Relaxed surfaces of Ti6MnRu5 (Immm)

Miller indices refer to the conventional cell with roughly a = 4.3 Å, b = 6.1 Å, c = 13.0 Å. A slab's termination, or an adsorbate's site, needn't be the most stable one. Unless it was free, the lattice is the bulk crystal's, which may come from another functional.

A (001) slab (2 Mn, 10 Ru and 12 Ti atoms), relaxed in r2SCAN:
24
Lattice="4.3147 0 0 0 6.1 0 0 0 25.482" pbc="T T F"
Ti 0 1.543 7.415
Ti 0 4.556 7.415
Ru 2.157 0 7.475
Ru 2.157 3.05 7.486
Ru 0 0 9.519
Ti 2.157 1.554 9.494
Mn 0 3.05 9.51
Ti 2.157 4.546 9.494
Ti 0 1.545 11.633
Ti 0 4.555 11.633
Ru 2.157 0 11.669
Ru 2.157 3.05 11.667
Ru 0 0 13.815
Ti 2.157 1.505 13.849
Ru 0 3.05 13.813
Ti 2.157 4.595 13.849
Mn 2.157 0 15.972
Ti 0 1.496 15.988
Ru 2.157 3.05 15.963
Ti 0 4.604 15.988
Ru 0 0 17.996
Ru 0 3.05 18.007
Ti 2.157 1.507 18.067
Ti 2.157 4.593 18.067

A (100) slab (5 Mn, 25 Ru and 30 Ti atoms), relaxed in r2SCAN:
60
Lattice="6.1 0 0 0 12.9355 0 0 0 23.3295" pbc="T T F"
Ti 1.497 0 7.396
Ti 4.603 0 7.396
Ti 1.547 4.366 7.37
Ti 4.553 4.366 7.37
Ti 1.547 8.569 7.37
Ti 4.553 8.569 7.37
Ru 0 2.14 7.48
Ru 3.05 2.176 7.47
Ru 0 6.468 7.452
Mn 3.05 6.468 7.531
Ru 0 10.796 7.48
Ru 3.05 10.76 7.47
Mn 0 0 9.503
Ru 3.05 0 9.511
Ti 1.51 2.135 9.489
Ti 4.59 2.135 9.489
Ru 0 4.319 9.513
Ru 3.05 4.32 9.52
Ti 1.559 6.468 9.508
Ti 4.541 6.468 9.508
Ru 0 8.616 9.513
Ru 3.05 8.616 9.52
Ti 1.51 10.801 9.489
Ti 4.59 10.801 9.489
Ti 1.489 0 11.665
Ti 4.611 0 11.665
Ru 0 2.153 11.665
Ru 3.05 2.153 11.665
Ti 1.541 4.34 11.665
Ti 4.559 4.34 11.665
Ru 0 6.468 11.665
Mn 3.05 6.468 11.665
Ti 1.541 8.596 11.665
Ti 4.559 8.596 11.665
Ru 0 10.782 11.665
Ru 3.05 10.783 11.665
Mn 0 0 13.826
Ru 3.05 0 13.818
Ti 1.51 2.135 13.841
Ti 4.59 2.135 13.841
Ru 0 4.319 13.817
Ru 3.05 4.32 13.809
Ti 1.559 6.468 13.821
Ti 4.541 6.468 13.821
Ru 0 8.616 13.817
Ru 3.05 8.616 13.809
Ti 1.51 10.801 13.841
Ti 4.59 10.801 13.841
Ru 0 2.14 15.85
Mn 3.05 6.468 15.798
Ru 0 10.796 15.85
Ti 1.497 0 15.933
Ti 4.603 0 15.933
Ru 3.05 2.176 15.86
Ru 0 6.468 15.878
Ru 3.05 10.76 15.86
Ti 1.547 4.366 15.96
Ti 4.553 4.366 15.96
Ti 1.547 8.569 15.96
Ti 4.553 8.569 15.96

A (123) slab (5 Mn, 25 Ru and 30 Ti atoms), relaxed in r2SCAN:
60
Lattice="7.4692 0 0 -0.0016 10.5677 0 0 0 23.3852" pbc="T T F"
Ti 0.629 0.895 7.395
Ti 5.604 2.695 7.397
Ti 3.145 4.417 7.402
Ti 0.586 6.147 7.406
Ti 5.579 7.907 7.429
Ti 3.133 9.67 7.42
Ru 3.108 1.768 7.503
Ru 0.607 3.535 7.492
Ru 3.137 7.051 7.497
Ru 0.627 8.814 7.498
Ru 5.587 10.559 7.506
Mn 5.601 5.274 7.551
Ru 1.867 0.002 9.542
Ti 4.343 0.869 9.539
Ru 6.848 1.765 9.539
Ti 1.889 2.637 9.549
Ru 4.357 3.531 9.549
Ti 6.827 4.418 9.505
Ru 1.864 5.286 9.542
Ti 4.367 6.179 9.51
Ru 6.84 7.043 9.544
Ti 1.893 7.935 9.521
Mn 4.353 8.809 9.536
Ti 6.812 9.679 9.514
Ru 5.595 0.004 11.688
Ti 0.655 0.895 11.693
Mn 3.109 1.763 11.693
Ti 5.563 2.632 11.693
Ru 0.623 3.523 11.697
Ti 3.09 4.388 11.726
Ru 5.597 5.285 11.703
Ti 0.64 6.155 11.728
Ru 3.108 7.047 11.693
Ti 5.576 7.94 11.658
Ru 0.619 8.809 11.682
Ti 3.127 9.706 11.659
Ti 4.329 0.89 13.836
Ru 6.839 1.762 13.846
Ti 1.875 2.658 13.846
Ru 4.35 3.525 13.843
Mn 1.864 5.285 13.85
Ru 6.845 7.051 13.842
Ru 4.352 8.809 13.843
Ru 1.859 10.563 13.836
Ti 6.873 4.415 13.871
Ti 4.324 6.159 13.864
Ti 1.849 7.915 13.876
Ti 6.859 9.676 13.88
Mn 0.616 8.82 15.834
Ru 3.11 1.758 15.883
Ru 0.629 3.535 15.879
Ru 5.589 5.28 15.888
Ru 3.079 7.044 15.889
Ru 5.61 10.559 15.894
Ti 0.614 0.832 15.989
Ti 5.589 2.632 15.991
Ti 3.083 4.424 15.965
Ti 0.637 6.187 15.956
Ti 5.631 7.947 15.979
Ti 3.072 9.678 15.983

A (011) slab (4 Mn, 20 Ru and 24 Ti atoms), relaxed in r2SCAN:
48
Lattice="4.3147 0 0 0 14.3017 0 0 0 25.7346" pbc="T T F"
Ru 2.157 13.01 7.594
Ti 2.157 1.135 7.946
Ti 0 8.524 7.983
Ru 2.157 3.908 8.45
Ru 0 10.925 8.402
Ti 2.157 6.474 8.824
Ti 0 13.606 8.754
Ru 0 1.844 9.173
Ru 2.157 9.015 9.188
Ti 0 4.542 9.549
Ti 2.157 11.665 9.614
Mn 2.157 0.009 10.11
Mn 0 7.165 10.055
Ti 2.157 2.611 10.545
Ti 0 9.741 10.606
Ru 2.157 5.233 11.032
Ru 0 12.357 11.043
Ti 0 0.647 11.434
Ti 2.157 7.799 11.479
Ru 0 3.272 11.932
Ru 2.157 10.401 11.972
Ti 0 5.863 12.362
Ti 2.157 13.023 12.352
Ru 2.157 1.318 12.857
Ru 0 8.435 12.877
Ti 2.157 3.889 13.372
Ti 0 11.031 13.383
Ru 2.157 6.481 13.803
Ru 0 13.654 13.763
Ti 0 1.953 14.256
Ti 2.157 9.105 14.3
Ru 0 4.52 14.703
Ru 2.157 11.698 14.692
Ti 2.157 0.011 15.129
Ti 0 7.141 15.189
Mn 0 9.743 15.625
Mn 2.157 2.587 15.68
Ti 0 12.39 16.12
Ti 2.157 5.211 16.185
Ru 0 0.737 16.546
Ru 2.157 7.909 16.562
Ti 0 3.279 16.911
Ti 2.157 10.449 16.98
Ru 0 5.845 17.285
Ru 2.157 13.129 17.332
Ti 2.157 1.229 17.752
Ti 0 8.617 17.788
Ru 0 11.045 18.141

A (101) slab (3 Mn, 15 Ru and 18 Ti atoms), relaxed in r2SCAN with the first 14 atoms held:
36
Lattice="6.1 0 0 -3.05 6.8181 0 0 0 26.9779" pbc="T T F"
Ru 0 2.041 11.442
Ru 3.05 2.045 11.443
Ti -1.558 4.088 12.124
Ti 1.558 4.088 12.124
Ru 0 6.134 12.807
Ru 3.05 6.13 12.806
Ti 1.543 1.391 13.499
Ti 4.557 1.391 13.499
Ru 0 3.405 14.171
Mn 3.05 3.405 14.171
Ti -1.543 5.419 14.843
Ti 1.543 5.419 14.843
Ru 0 0.676 15.535
Ru 3.05 0.68 15.536
Ru 3.05 3.485 7.629
Ti -1.573 5.437 8.138
Ti 1.573 5.437 8.138
Ru 0 0.535 8.794
Ru 3.05 0.558 8.76
Ti 1.552 2.717 9.367
Ti 4.548 2.717 9.367
Ru 0 4.729 10.075
Mn 3.05 4.767 10.11
Ti -1.54 6.799 10.751
Ti 1.54 6.799 10.751
Ti 1.559 2.715 16.217
Ti 4.541 2.715 16.217
Ru 3.05 4.773 16.846
Ru 0 4.796 16.905
Ti 1.518 0.032 17.639
Ti 4.582 0.032 17.639
Ru 0 2.128 18.233
Mn 3.05 2.229 18.15
Ti -1.582 4.024 18.861
Ti 1.582 4.024 18.861
Ru 3.05 6.037 19.363

A (323) slab (9 Mn, 45 Ru and 54 Ti atoms), relaxed in r2SCAN:
108
Lattice="11.4109 0 0 4.8947 11.9785 0 0 0 24.6972" pbc="T T F"
Ti 2.712 0.061 7.478
Ti 9.343 2.011 7.486
Ti 4.473 4.097 7.49
Ti 10.952 6.013 7.472
Ti 6.04 7.931 7.485
Ti 12.571 10.01 7.506
Ru 6.964 2.999 7.566
Ru 2.076 4.998 7.566
Ru 8.581 6.965 7.566
Ru 3.711 8.941 7.555
Ru 10.256 10.958 7.579
Mn 0.49 0.974 7.668
Ti 5.257 10.69 8.546
Ti 6.885 0.663 8.581
Ru 4.412 1.709 8.599
Ti 1.979 2.674 8.593
Ru 10.936 3.677 8.595
Ti 8.486 4.694 8.552
Mn 6.038 5.693 8.645
Ti 3.653 6.666 8.582
Ru 12.558 7.682 8.606
Ti 10.155 8.687 8.577
Ru 7.661 9.675 8.597
Ru 14.21 11.69 8.602
Ti 11.066 1.333 9.835
Ti 6.132 3.354 9.835
Ti 14.263 9.328 9.841
Mn 11.85 10.305 9.844
Ti 9.417 11.3 9.839
Ru 2.059 0.328 9.887
Ru 8.58 2.325 9.863
Ru 3.692 4.33 9.876
Ti 12.662 5.28 9.862
Ru 10.209 6.314 9.863
Ti 7.732 7.301 9.866
Ru 5.315 8.306 9.876
Ru 6.125 0.996 11.092
Ti 3.644 2.015 11.083
Mn 1.24 2.999 11.111
Ti 10.228 3.973 11.094
Ru 7.752 4.991 11.097
Ti 5.328 6.003 11.092
Ru 2.862 6.987 11.111
Ti 11.831 8.014 11.067
Ru 9.387 8.983 11.089
Ti 6.941 9.953 11.099
Ru 4.497 10.975 11.105
Ti 13.436 11.967 11.103
Ti 1.22 0.701 12.334
Ru 10.189 1.667 12.349
Ru 5.294 3.664 12.348
Ti 9.343 6.67 12.345
Mn 6.931 7.656 12.349
Ru 13.452 9.654 12.344
Ti 11.041 10.667 12.321
Ru 8.567 11.648 12.349
Ti 7.746 2.632 12.363
Ti 2.821 4.645 12.376
Ru 11.82 5.658 12.353
Ti 4.518 8.642 12.352
Mn 7.727 0.334 13.586
Ti 5.323 1.318 13.614
Ru 2.842 2.337 13.605
Ti 11.836 3.344 13.595
Ru 9.365 4.337 13.593
Ti 6.92 5.359 13.599
Ru 4.475 6.329 13.608
Ti 13.441 7.298 13.631
Ru 11 8.325 13.587
Ti 8.533 9.309 13.605
Ru 6.11 10.321 13.6
Ti 15.044 11.338 13.603
Ru 11.798 1.008 14.834
Ru 6.908 3.005 14.81
Ru 8.546 7.005 14.822
Ti 6.13 8.01 14.832
Ru 15.064 8.997 14.834
Ti 12.61 10.032 14.835
Ru 10.17 10.981 14.822
Ti 9.311 2 14.862
Ti 4.444 4.012 14.858
Mn 13.422 5.007 14.853
Ti 11.009 5.984 14.856
Ti 7.73 11.958 14.862
Ti 6.988 0.659 16.104
Ru 4.554 1.624 16.098
Ti 2.082 2.67 16.116
Ru 11.063 3.622 16.095
Ru 6.2 5.637 16.1
Ti 3.706 6.624 16.12
Ru 12.715 7.629 16.092
Ti 10.209 8.646 16.115
Mn 7.824 9.619 16.052
Ti 5.375 10.617 16.145
Ru 14.336 11.634 16.102
Ti 8.605 4.621 16.151
Mn 8.477 2.359 17.029
Ru 2.002 0.334 17.131
Ru 3.606 4.354 17.118
Ru 10.15 6.371 17.142
Ru 5.28 8.346 17.131
Ru 11.785 10.314 17.132
Ti 11.034 1.322 17.211
Ti 6.255 3.272 17.219
Ti 12.701 5.301 17.191
Ti 7.822 7.38 17.212
Ti 14.32 9.298 17.225
Ti 9.388 11.214 17.207

A (121) slab (5 Mn, 25 Ru and 30 Ti atoms), relaxed in r2SCAN with the first 20 atoms held:
60
Lattice="7.4692 0 0 -2.4858 9.319 0 0 0 26.1482" pbc="T T F"
Ti 5.583 6.014 11.432
Ti 3.077 1.339 11.461
Ru 4.36 3.661 11.453
Ru -0.621 8.322 11.452
Ti 4.374 8.668 12.241
Mn 0.623 1.665 12.268
Ti 1.855 3.98 12.295
Ru 3.115 6.324 12.268
Ti 5.639 1.99 13.075
Ru -0.618 4.326 13.084
Ti 0.646 6.634 13.104
Ru 1.87 8.987 13.083
Ti 1.846 0.024 13.878
Ru 3.111 2.332 13.898
Ti 4.323 4.668 13.907
Ru -1.863 6.99 13.899
Ru 6.847 0.334 14.714
Ti 0.637 2.678 14.687
Mn 1.869 4.994 14.714
Ti 3.102 7.309 14.741
Ti 1.953 2.112 7.513
Ti 4.387 6.702 7.563
Ru -1.97 8.912 7.606
Mn 2.951 4.218 7.651
Ti 5.609 0.028 8.203
Ti 0.663 4.68 8.163
Ru -0.541 2.374 8.299
Ru 1.971 7.032 8.291
Ti 4.378 2.738 8.933
Ru 3.137 0.401 9.017
Ru 5.607 5.067 9.01
Ti -0.608 7.372 8.983
Ti 0.599 0.653 9.848
Ti 3.102 5.317 9.802
Mn 4.36 7.656 9.841
Ru 1.863 2.994 9.876
Ru 5.6 0.995 10.636
Ti -0.605 3.315 10.63
Ru 0.617 5.658 10.638
Ti 1.911 7.987 10.61
Ru 5.608 3.006 15.543
Ti -0.588 5.32 15.543
Ru 0.64 7.664 15.537
Ti 4.372 0.644 15.564
Ru 1.875 1.003 16.317
Ti 3.107 3.366 16.33
Ru 4.356 5.673 16.31
Ti -1.869 8.003 16.352
Mn 3.116 8.251 17.128
Ti 6.787 1.265 17.23
Ru 0.607 3.598 17.162
Ti 1.843 5.968 17.17
Ru 4.282 1.62 17.877
Ru -0.703 6.3 17.87
Ti 5.608 3.985 17.998
Ti 0.713 8.61 17.996
Ru 3.222 4.411 18.582
Ti 4.244 6.707 18.632
Ru -1.751 9.062 18.586
Ti 1.827 1.964 18.654

A (013) slab (6 Mn, 30 Ru and 36 Ti atoms), relaxed in r2SCAN:
72
Lattice="8.6295 0 0 2.1574 11.2051 0 0 0 25.263" pbc="T T F"
Ru 4.311 6.268 7.633
Ru 8.645 6.303 7.631
Mn 2.13 9.869 7.758
Ti 2.167 0.011 8.318
Ti 6.465 0.018 8.32
Ti 6.469 7.495 8.279
Ti 4.324 3.696 8.362
Ti 8.618 3.677 8.364
Ti 2.165 7.475 8.354
Ru 2.151 4.925 9.137
Ru 6.48 4.938 9.136
Ru 4.337 8.77 9.128
Ru 8.607 8.767 9.13
Ru 8.631 1.241 9.165
Ru 4.315 1.253 9.207
Ti 2.162 2.516 9.933
Ti 6.468 2.517 9.936
Ti 6.474 9.955 9.904
Ti 4.33 6.205 9.992
Ti 8.616 6.204 9.987
Ti 2.156 9.96 9.972
Mn 8.623 3.727 10.816
Mn 4.322 3.754 10.822
Ru 2.159 7.472 10.899
Ru 6.471 7.482 10.862
Ru 4.316 11.199 10.864
Ru 8.629 11.204 10.868
Ti 4.316 1.272 11.72
Ti 8.629 1.273 11.727
Ti 2.157 4.949 11.705
Ti 6.473 4.954 11.713
Ti 4.323 8.723 11.8
Ti 8.621 8.721 11.799
Ru 2.158 2.495 12.582
Ru 6.472 2.494 12.613
Ru 4.32 6.231 12.636
Ru 8.624 6.227 12.627
Ru 6.472 9.964 12.65
Ru 2.157 9.963 12.681
Ti 4.323 3.738 13.464
Ti 8.622 3.735 13.463
Ti 6.471 7.504 13.55
Ti 4.315 11.185 13.536
Ti 8.628 11.186 13.543
Ti 2.157 7.509 13.558
Ru 4.315 1.254 14.395
Ru 8.628 1.259 14.399
Ru 2.156 4.986 14.364
Ru 6.473 4.976 14.401
Mn 4.321 8.731 14.447
Mn 8.622 8.704 14.441
Ti 2.159 2.498 15.291
Ti 4.328 6.254 15.276
Ti 8.614 6.253 15.271
Ti 2.153 9.942 15.33
Ti 6.476 9.941 15.327
Ti 6.47 2.503 15.359
Ru 2.156 0.012 16.098
Ru 6.472 0 16.056
Ru 4.337 3.691 16.133
Ru 8.607 3.688 16.136
Ru 2.164 7.533 16.126
Ru 6.465 7.52 16.127
Ti 4.321 1.235 16.943
Ti 8.619 1.242 16.945
Ti 2.15 4.983 16.909
Ti 4.326 8.781 16.899
Ti 8.621 8.762 16.901
Ti 6.476 4.963 16.984
Mn 2.184 2.589 17.505
Ru 4.299 6.155 17.632
Ru 8.633 6.19 17.63

A (112) slab (8 Mn, 40 Ru and 48 Ti atoms), relaxed in r2SCAN:
96
Lattice="7.4717 0 0 -2.4884 14.7297 0 0 0 27.0741" pbc="T T F"
Ti 1.126 6.02 7.737
Mn 0.14 8.118 7.663
Ti 0.084 13.14 7.786
Ru 2.631 3.511 8.077
Ru 1.338 10.87 8.064
Ti 3.767 1.301 8.222
Ti 2.493 8.612 8.178
Ru 3.652 6.348 8.482
Ru 2.4 13.685 8.483
Ti 4.986 4.031 8.63
Ti 3.729 11.37 8.62
Ru 6.139 1.739 8.987
Ru 4.927 9.107 8.97
Ti 6.21 6.799 9.106
Ti 4.921 14.136 9.163
Ru -0.02 4.479 9.416
Ru -1.254 11.853 9.388
Ti 1.254 2.143 9.594
Ti 0.008 9.459 9.631
Ru -0.027 14.528 9.891
Ru 1.252 7.152 9.994
Ti 2.519 4.804 10.177
Ti 1.288 12.142 10.229
Mn 3.738 2.501 10.463
Mn 2.503 9.897 10.478
Ti 4.958 0.241 10.708
Ti 3.733 7.611 10.688
Ru 4.984 5.246 10.959
Ru 3.753 12.623 10.95
Ti 6.202 2.953 11.207
Ti 4.957 10.316 11.204
Ru 0.004 0.619 11.457
Ru -1.24 7.987 11.492
Ti -0.012 5.655 11.741
Ti -1.251 13.012 11.748
Ru 1.246 3.349 11.976
Ru -0.002 10.733 12.001
Ti 2.5 1.083 12.218
Ti 1.268 8.448 12.232
Ru 2.495 6.099 12.519
Ru 1.248 13.475 12.513
Ti 3.77 3.781 12.745
Ti 2.532 11.137 12.766
Ru 4.988 1.476 13.026
Ru 3.745 8.846 13.024
Ti 5.003 6.49 13.287
Ti 3.766 13.855 13.292
Mn 6.232 4.2 13.538
Mn 4.982 11.589 13.536
Ti -0.024 1.934 13.782
Ti -1.261 9.299 13.787
Ru -1.246 14.313 14.048
Ru -0.003 6.943 14.05
Ti 1.21 4.652 14.308
Ti -0.028 12.008 14.329
Ru 2.494 2.314 14.562
Ru 1.247 9.691 14.555
Ti 2.474 7.341 14.842
Ti 1.242 14.706 14.857
Ru 3.744 5.056 15.073
Ru 2.496 12.441 15.098
Ti 4.993 2.777 15.326
Ti 3.754 10.134 15.333
Ru 6.227 0.44 15.617
Ru 4.982 7.802 15.582
Ti 6.257 5.473 15.87
Ti 5.012 12.836 15.867
Ru -0.011 3.166 16.124
Ru -1.242 10.543 16.115
Ti 1.273 0.818 16.366
Ti 0.01 8.178 16.386
Mn 1.239 5.892 16.596
Mn 0.004 13.288 16.611
Ti 2.454 3.647 16.845
Ti 1.223 10.985 16.897
Ru 2.491 8.637 17.08
Ru 3.769 1.261 17.183
Ti 3.735 6.33 17.443
Ti 2.488 13.646 17.48
Ru 4.996 3.936 17.686
Ru 3.763 11.31 17.658
Ti 6.293 1.653 17.911
Ti 5.004 8.99 17.968
Ru 6.287 6.682 18.105
Ru 5.075 14.05 18.087
Ti -1.244 11.758 18.444
Ti 0.014 4.419 18.454
Ru 1.342 2.104 18.591
Ru 0.09 9.441 18.592
Ti 1.249 7.177 18.896
Ti -0.024 14.488 18.853
Ru 2.404 4.919 19.01
Ru 1.111 12.278 18.997
Ti 3.659 2.649 19.288
Ti 2.616 9.769 19.337
Mn 3.602 7.672 19.411
